Relaxed structures from a DFT study of MoZn6 (Fm-3m)

They can include metastable forms and reference structures, such as a clean host or a free molecule. Learned potentials proposed many of the starting structures, and made any amorphous part.

A crystal (MoZn6), relaxed in rev-vdW-DF2:
{"group": "Fm-3m", "cell": {"a": 7.67}, "sites": [["Mo", "4a", 0, 0, 0], ["Zn", "24d", 0, 0.25, 0.25]]}
